Relaxed structures: P21/m TiS3(001) on Cmcm InI(010)

4 cells of TiS3(001) on 3 of InI(010), with [010] along [101]; the film is strained by +2.4% and −1.4% in the plane and +0.2% along its normal. The learned potential PET-MAD placed the film on the substrate, for up to three pairs of terminations. DFT then relaxed up to 6 Å on each side of the interface, with the rest of the substrate held and the rest of the film rigid, and the same atoms of each slab alone.

The interface (24 I, 24 In, 72 S and 24 Ti atoms), relaxed in r2SCAN+rVV10:
144
Lattice="4.711 4.8519 0 -9.422 4.8519 0 0 0 64" pbc="T T F"
In -8.236 4.851 7.636
In -3.525 4.851 7.636
In 1.186 4.851 7.636
I -1.167 2.431 8.209
I -5.878 7.283 8.209
I -1.167 7.283 8.209
I -8.241 4.852 10.845
I -3.53 4.852 10.845
I 1.182 4.852 10.845
In -1.184 2.416 11.424
In -5.895 7.268 11.424
In -1.184 7.268 11.424
In -3.533 2.426 13.939
In 1.178 2.426 13.939
In -3.533 7.278 13.939
I -5.889 4.852 14.527
I -1.178 4.852 14.527
I 3.533 4.852 14.527
I -3.533 2.426 17.147
I 1.178 2.426 17.147
I -3.533 7.278 17.147
In -5.889 4.852 17.735
In -1.178 4.852 17.735
In 3.533 4.852 17.735
In -8.244 4.852 20.254
In -3.533 4.852 20.254
In 1.178 4.852 20.254
I -1.178 2.426 20.842
I -5.889 7.278 20.842
I -1.178 7.278 20.842
I -8.244 4.852 23.461
I -3.533 4.852 23.461
I 1.178 4.852 23.461
In -1.178 2.426 24.049
In -5.889 7.278 24.049
In -1.178 7.278 24.049
In -3.55 2.445 26.555
In 1.184 2.396 26.55
In -3.538 7.271 26.582
I -5.898 4.848 27.132
I -1.172 4.848 27.08
I 3.513 4.848 27.078
I -3.543 2.439 29.76
I 1.16 2.403 29.754
I -3.548 7.27 29.77
In -1.173 4.84 30.257
In 3.502 4.847 30.253
In -5.908 4.846 30.377
S -8.153 4.773 33.232
S -3.721 4.972 33.234
S -5.794 7.202 33.231
S -1.369 7.395 33.234
S -0.205 1.329 33.265
S -2.246 3.564 33.267
S 2.16 3.764 33.265
S 0.1 5.981 33.267
Ti 1.72 1.836 34.754
Ti -4.172 3.057 34.756
Ti 4.075 4.261 34.761
Ti -1.816 5.484 34.763
S -0.048 3.659 35.631
S -5.938 4.873 35.625
S 2.306 6.087 35.631
S -3.582 7.299 35.627
S 0.543 0.626 36.526
S 2.896 3.048 36.527
S -2.995 4.267 36.528
S -0.636 6.696 36.528
Ti -1.227 2.446 37.401
Ti 1.128 4.872 37.401
Ti -4.761 6.085 37.401
Ti -2.405 8.511 37.401
S -3.115 1.957 38.917
S 0.673 2.934 38.901
S -5.216 4.147 38.901
S -0.759 4.383 38.917
S 3.028 5.36 38.901
S -6.648 5.596 38.917
S -2.861 6.573 38.901
S -4.292 8.022 38.917
S 0.447 0.732 41.977
S -0.983 2.182 42.005
S 2.803 3.158 41.977
S -3.086 4.371 41.977
S 1.373 4.608 42.005
S -4.516 5.821 42.005
S -0.731 6.797 41.977
S -2.16 8.247 42.005
Ti 0.916 2.663 43.501
Ti -4.972 3.876 43.501
Ti 3.272 5.089 43.501
Ti -2.617 6.302 43.501
S -3.209 2.062 44.382
S -0.854 4.487 44.382
S -6.743 5.7 44.382
S -4.387 8.127 44.382
S -0.265 1.452 45.274
S 2.09 3.878 45.274
S -3.798 5.091 45.274
S -1.443 7.517 45.274
Ti -2.033 3.275 46.156
Ti -7.921 4.489 46.156
Ti 0.323 5.702 46.156
Ti -5.566 6.914 46.156
S -2.488 1.337 47.656
S -3.92 2.787 47.673
S -0.133 3.763 47.656
S -6.021 4.976 47.656
S -1.564 5.213 47.673
S -7.453 6.426 47.673
S -3.666 7.402 47.656
S -5.098 8.851 47.673
S -0.358 1.561 50.733
S 1.998 3.987 50.733
S -3.891 5.2 50.733
S -1.536 7.626 50.733
S -1.788 3.011 50.761
S -7.677 4.224 50.761
S 0.568 5.437 50.761
S -5.321 6.65 50.761
Ti 0.111 3.492 52.256
Ti -5.778 4.705 52.256
Ti 2.467 5.918 52.256
Ti -3.422 7.131 52.256
S -4.013 2.891 53.137
S -1.657 5.317 53.137
S -7.546 6.53 53.137
S -5.191 8.956 53.137
S -1.068 2.28 54.018
S 1.288 4.705 54.018
S -4.601 5.918 54.018
S -2.246 8.345 54.018
Ti -2.837 4.107 54.899
Ti -8.726 5.321 54.899
Ti -0.482 6.533 54.899
Ti -6.371 7.746 54.899
S -3.291 2.181 56.402
S 1.149 2.394 56.401
S -4.74 3.607 56.401
S -0.935 4.607 56.402
S 3.505 4.82 56.401
S -6.824 5.82 56.402
S -2.384 6.033 56.401
S -4.468 8.246 56.402

The strained slab of P21/m TiS3(001) alone (72 S and 24 Ti atoms), relaxed in r2SCAN+rVV10:
96
Lattice="4.711 4.8519 0 -9.422 4.8519 0 0 0 38.4" pbc="T T F"
S -0.194 1.327 7.623
S -2.256 3.558 7.62
S 2.162 3.753 7.623
S -8.145 4.771 7.62
S -3.727 4.967 7.623
S 0.099 5.984 7.62
S -5.789 7.197 7.62
S -1.371 7.393 7.623
Ti 1.721 1.835 9.127
Ti -4.168 3.048 9.127
Ti 4.076 4.261 9.127
Ti -1.812 5.474 9.127
S -0.046 3.655 10.001
S -5.935 4.868 10.002
S 2.309 6.081 10.001
S -3.58 7.294 10.001
S 0.545 0.62 10.899
S 2.9 3.046 10.899
S -2.989 4.259 10.899
S -0.633 6.685 10.899
Ti -1.223 2.438 11.772
Ti 1.132 4.864 11.772
Ti -4.756 6.077 11.772
Ti -2.401 8.503 11.772
S -3.11 1.949 13.289
S 0.677 2.926 13.272
S -5.212 4.139 13.272
S -0.755 4.375 13.289
S 3.032 5.352 13.272
S -6.644 5.588 13.289
S -2.856 6.565 13.272
S -4.288 8.014 13.289
S 0.452 0.724 16.349
S 2.807 3.15 16.349
S -3.082 4.363 16.349
S -0.726 6.789 16.349
S -0.978 2.174 16.377
S 1.377 4.6 16.377
S -4.512 5.813 16.377
S -2.156 8.239 16.377
Ti 0.921 2.655 17.873
Ti -4.968 3.868 17.873
Ti 3.276 5.081 17.873
Ti -2.613 6.294 17.873
S -3.205 2.054 18.754
S -0.85 4.48 18.754
S -6.738 5.693 18.754
S -4.383 8.119 18.754
S -0.261 1.444 19.646
S 2.095 3.87 19.646
S -3.794 5.083 19.646
S -1.439 7.509 19.646
Ti -2.029 3.268 20.528
Ti -7.917 4.481 20.528
Ti 0.327 5.694 20.528
Ti -5.562 6.907 20.528
S -2.484 1.329 22.028
S -3.916 2.779 22.045
S -0.128 3.755 22.028
S -6.017 4.968 22.028
S -1.56 5.205 22.045
S -7.449 6.418 22.045
S -3.662 7.394 22.028
S -5.093 8.844 22.045
S -0.354 1.553 25.104
S -1.784 3.003 25.133
S 2.002 3.979 25.104
S -7.672 4.216 25.133
S -3.887 5.192 25.104
S 0.572 5.429 25.133
S -5.317 6.642 25.133
S -1.532 7.618 25.104
Ti 0.115 3.485 26.628
Ti -5.774 4.698 26.628
Ti 2.471 5.911 26.628
Ti -3.418 7.124 26.628
S -4.009 2.883 27.509
S -1.653 5.309 27.509
S -7.542 6.522 27.509
S -5.186 8.948 27.509
S -1.064 2.272 28.39
S 1.292 4.698 28.39
S -4.597 5.911 28.39
S -2.242 8.337 28.39
Ti -2.833 4.1 29.271
Ti -8.722 5.313 29.271
Ti -0.478 6.526 29.271
Ti -6.366 7.739 29.271
S -3.287 2.173 30.774
S 1.153 2.386 30.773
S -4.736 3.599 30.773
S -0.931 4.599 30.774
S 3.509 4.812 30.773
S -6.82 5.812 30.774
S -2.38 6.025 30.773
S -4.464 8.238 30.774
